Relaxed structures from a DFT study of these cases, among others:
- the reaction In* + F* + HNMe2(g) → In(NMe2)* + HF(g) at a top In atom (originally bonded to 6 F) on InF3(01-12)
- the reaction In(NMe2)* + 2 F* → In vacancy + InF2(NMe2)(g) at a top In atom (originally bonded to 6 F) on InF3(01-12)
- the reaction In* + 3 F* → In vacancy + InF3(g) at a top In atom (originally bonded to 6 F) on InF3(01-12)
- the reaction In* + 3 F* + HNMe2(g) → In vacancy + InF2(NMe2)(g) + HF(g) at a top In atom (originally bonded to 6 F) on InF3(01-12)
- the vacancy left by removing a top In atom (originally bonded to 6 F) and 3 F on InF3(01-12)
- the etch reaction InF3(s) + HNMe2(g) → InF2(NMe2)(g) + HF(g) of bulk InF3 (R-3c)
- gaseous InF2(NMe2)
- the reaction In* + F* + Ga(NMe2)3(g) → In(NMe2)* + GaF(NMe2)2(g) at a top In atom (originally bonded to 6 F) on InF3(01-12)

They can include metastable forms and reference structures, such as a clean host or a free molecule. Learned potentials proposed many of the starting structures, and made any amorphous part.

A slab (C2F71H6In24N), relaxed in r2SCAN+rVV10 with the first 24 atoms held:
104
Lattice="11.4597 0 0 5.7299 10.2496 0 0 0 30" pbc="T T F"
F 4.925 1.24 6.003
F 10.655 1.24 6.003
F 7.801 6.435 6
F 13.531 6.436 6
F 10.554 8.828 6.565
F 16.284 8.828 6.565
F 7.689 9.105 6.56
F 13.419 9.105 6.56
F 5.389 3.709 6.727
F 11.118 3.709 6.727
F 2.524 3.971 6.723
F 8.254 3.971 6.723
In 0.406 0.037 7.272
In 6.136 0.037 7.272
F 1.966 1.437 7.312
F 7.696 1.437 7.312
In 3.796 2.465 7.317
In 9.526 2.465 7.317
In 6.662 5.218 7.319
In 12.392 5.218 7.319
F 4.825 6.239 7.313
F 10.555 6.239 7.314
In 9 7.645 7.278
In 14.73 7.645 7.277
F 4.731 0.998 8.486
F 10.465 1.002 8.484
F 7.563 6.709 8.466
F 13.283 6.723 8.462
F 9.616 8.353 9.141
F 15.361 8.377 9.12
F 6.765 9.6 9.142
F 12.502 9.576 9.114
F 3.713 3.349 9.19
F 9.448 3.336 9.203
F 6.622 4.289 9.178
F 12.343 4.306 9.187
F 5.84 6.767 10.503
F 11.564 6.764 10.54
F 2.995 0.872 10.609
F 8.744 0.87 10.611
F 8.791 5.922 10.639
F 14.517 5.906 10.603
F 5.965 1.768 10.703
F 11.689 1.755 10.743
In 4.092 2.561 11.084
In 9.824 2.564 11.112
In 6.94 5.106 11.074
In 12.672 5.105 11.095
In 15.518 7.646 11.08
In 9.796 7.657 11.124
In 6.943 10.23 11.139
In 12.673 10.234 11.086
F 13.652 8.451 11.457
F 5.091 4.304 11.557
F 10.823 4.306 11.586
F 7.943 8.47 11.554
F 16.599 9.335 11.589
F 10.864 9.372 11.557
F 2.319 3.453 11.672
F 8.051 3.462 11.677
F 4.241 1.819 13.033
F 7.222 5.901 12.987
F 12.98 5.912 13.004
F 4.413 6.838 12.978
F 1.384 0.593 13.137
F 7.113 0.617 13.067
F 9.978 1.81 13.068
F 10.154 6.948 13.06
F 6.322 3.448 13.679
F 12.051 3.474 13.729
F 14.851 9.173 13.691
F 9.264 9.326 13.808
F 3.342 4.03 14.788
In 7.207 4.936 14.822
F 6.141 8.757 14.84
In 10.621 2.532 14.913
In 4.852 2.578 14.858
F 9.039 3.9 14.855
In 12.933 4.992 14.865
In 4.337 7.71 14.857
In 13.487 10.164 14.912
In 10.06 7.769 14.982
F 11.945 8.768 14.994
In 7.749 10.146 15.006
F 8.499 6.389 15.422
F 5.646 6.228 15.468
F 11.355 6.225 15.491
F 14.208 6.491 15.497
F 6.197 1.137 15.587
F 9.06 1.358 15.647
F 3.277 1.497 15.629
F 11.892 1.081 15.688
F 6.048 3.764 16.158
F 11.817 3.757 16.193
F 14.713 8.962 16.186
N 8.874 8.923 16.492
H 7.172 7.69 16.81
H 10.564 10.184 16.766
C 7.948 8.187 17.381
C 9.81 9.675 17.357
H 3.548 0.169 17.958
H 8.485 7.438 17.969
H 10.308 8.979 18.041
H 7.484 8.894 18.078

A slab (C2F71H6In24N), relaxed in r2SCAN+rVV10 with the first 24 atoms held:
104
Lattice="11.4597 0 0 5.7299 10.2496 0 0 0 30" pbc="T T F"
F 4.925 1.24 6.003
F 10.655 1.24 6.003
F 7.801 6.435 6
F 13.531 6.436 6
F 10.554 8.828 6.565
F 16.284 8.828 6.565
F 7.689 9.105 6.56
F 13.419 9.105 6.56
F 5.389 3.709 6.727
F 11.118 3.709 6.727
F 2.524 3.971 6.723
F 8.254 3.971 6.723
In 0.406 0.037 7.272
In 6.136 0.037 7.272
F 1.966 1.437 7.312
F 7.696 1.437 7.312
In 3.796 2.465 7.317
In 9.526 2.465 7.317
In 6.662 5.218 7.319
In 12.392 5.218 7.319
F 4.825 6.239 7.313
F 10.555 6.239 7.314
In 9 7.645 7.278
In 14.73 7.645 7.277
F 4.72 0.988 8.482
F 10.439 0.972 8.471
F 7.561 6.72 8.464
F 13.288 6.718 8.464
F 9.645 8.367 9.122
F 15.37 8.377 9.114
F 6.769 9.612 9.141
F 12.499 9.569 9.113
F 3.711 3.338 9.195
F 9.469 3.293 9.233
F 6.637 4.301 9.185
F 12.339 4.289 9.178
F 5.846 6.746 10.51
F 11.56 6.733 10.516
F 8.815 5.885 10.609
F 14.523 5.889 10.589
F 8.763 0.843 10.659
F 3.013 0.851 10.656
F 5.966 1.747 10.682
F 11.684 1.741 10.72
In 4.104 2.557 11.089
In 6.961 5.101 11.098
In 12.68 5.087 11.077
In 9.792 7.641 11.084
In 15.521 7.634 11.062
In 6.94 10.225 11.146
In 12.672 10.219 11.085
In 9.834 2.543 11.168
F 7.92 8.433 11.449
F 13.643 8.423 11.431
F 5.11 4.297 11.557
F 10.874 9.334 11.599
F 16.605 9.31 11.604
F 2.325 3.442 11.671
F 8.055 3.442 11.692
F 10.868 4.266 11.661
F 4.408 6.789 12.945
F 7.125 0.662 13.042
F 4.281 1.854 13.043
F 7.324 5.886 13.011
F 12.99 5.87 12.999
F 10.15 6.893 13.002
F 1.308 0.648 13.134
F 10.033 1.821 13.138
F 6.338 3.498 13.702
F 14.807 9.119 13.665
F 8.963 9.161 13.746
F 12.171 3.336 13.846
In 4.325 7.658 14.816
F 6.028 8.844 14.803
F 11.758 8.931 14.804
In 4.927 2.559 14.891
F 9.066 3.805 14.911
In 7.296 4.934 14.866
In 12.908 4.988 14.865
In 10.023 7.769 14.884
In 13.447 10.141 14.873
In 10.701 2.428 15.042
F 3.247 3.831 14.998
In 7.669 10.198 15.013
F 5.719 6.255 15.404
F 11.479 6.428 15.442
F 8.59 6.38 15.526
F 14.302 6.358 15.491
F 3.583 1.17 15.563
F 6.328 1.203 15.657
F 9.098 1.226 15.653
F 14.555 8.829 16.131
F 6.075 3.804 16.182
F 11.599 4.015 16.192
F 8.85 8.882 16.248
N 12.081 1.139 16.292
H 16.318 9.897 16.622
H 2.104 2.633 16.667
C 11.309 0.227 17.178
C 1.481 1.936 17.212
H 6.26 9.806 17.713
H 2.132 1.257 17.77
H 10.761 0.816 17.92
H 12.318 2.486 17.917

A slab (C2F71H6In24N), relaxed in r2SCAN+rVV10 with the first 24 atoms held:
104
Lattice="11.4597 0 0 5.7299 10.2496 0 0 0 30" pbc="T T F"
F 4.925 1.24 6.003
F 10.655 1.24 6.003
F 7.801 6.435 6
F 13.531 6.436 6
F 10.554 8.828 6.565
F 16.284 8.828 6.565
F 7.689 9.105 6.56
F 13.419 9.105 6.56
F 5.389 3.709 6.727
F 11.118 3.709 6.727
F 2.524 3.971 6.723
F 8.254 3.971 6.723
In 0.406 0.037 7.272
In 6.136 0.037 7.272
F 1.966 1.437 7.312
F 7.696 1.437 7.312
In 3.796 2.465 7.317
In 9.526 2.465 7.317
In 6.662 5.218 7.319
In 12.392 5.218 7.319
F 4.825 6.239 7.313
F 10.555 6.239 7.314
In 9 7.645 7.278
In 14.73 7.645 7.277
F 4.718 0.988 8.479
F 10.474 1.011 8.49
F 7.556 6.725 8.461
F 13.282 6.724 8.459
F 9.619 8.385 9.124
F 15.365 8.372 9.122
F 12.481 9.572 9.123
F 3.723 3.345 9.195
F 9.441 3.336 9.198
F 6.605 4.318 9.191
F 12.361 4.287 9.178
F 6.767 9.606 9.152
F 11.576 6.746 10.501
F 5.853 6.784 10.539
F 2.997 0.871 10.603
F 8.74 0.852 10.621
F 8.773 5.925 10.619
F 14.526 5.899 10.588
F 5.97 1.756 10.667
F 11.684 1.739 10.783
In 4.103 2.552 11.087
In 9.815 2.556 11.102
In 6.931 5.109 11.105
In 12.684 5.089 11.084
In 9.809 7.644 11.069
In 15.512 7.647 11.085
In 12.661 10.229 11.1
In 6.955 10.218 11.159
F 13.635 8.438 11.441
F 10.821 4.305 11.547
F 5.099 4.287 11.598
F 8.007 8.496 11.613
F 10.863 9.342 11.611
F 16.608 9.329 11.597
F 2.333 3.443 11.687
F 8.041 3.456 11.655
F 4.334 1.771 13.006
F 7.235 5.901 13.02
F 13 5.866 12.999
F 4.37 6.801 12.97
F 10.167 6.877 12.981
F 7.081 0.642 13.074
F 9.896 1.867 13.08
F 1.477 0.587 13.15
F 6.407 3.449 13.743
F 12.013 3.437 13.691
F 14.823 9.165 13.664
F 9.246 9.226 14.208
F 6.081 8.705 14.646
F 3.488 4.019 14.681
In 13.057 4.851 14.82
In 15.758 7.693 14.841
F 12.087 8.604 14.836
In 4.923 2.496 14.857
In 10.531 2.617 14.917
In 7.184 5.018 14.896
In 10.244 7.574 14.911
In 13.482 10.161 14.901
F 9.082 4.107 14.953
In 7.565 10.183 15.094
F 11.398 5.969 15.427
F 5.583 6.214 15.524
F 14.205 6.442 15.5
F 8.421 6.604 15.471
F 6.092 0.952 15.645
F 11.57 1.001 15.61
F 3.256 1.502 15.565
F 8.87 1.508 15.598
F 11.969 3.611 16.17
F 6.088 3.716 16.182
F 14.729 8.991 16.172
H 9.853 8.212 16.748
H 9.993 10.001 16.936
N 8.014 9.389 16.976
H 7.079 7.504 17.272
C 9.343 9.196 17.272
H 6.058 8.93 17.535
C 7.067 8.534 17.658
H 9.546 8.93 18.316
H 7.283 8.5 18.732
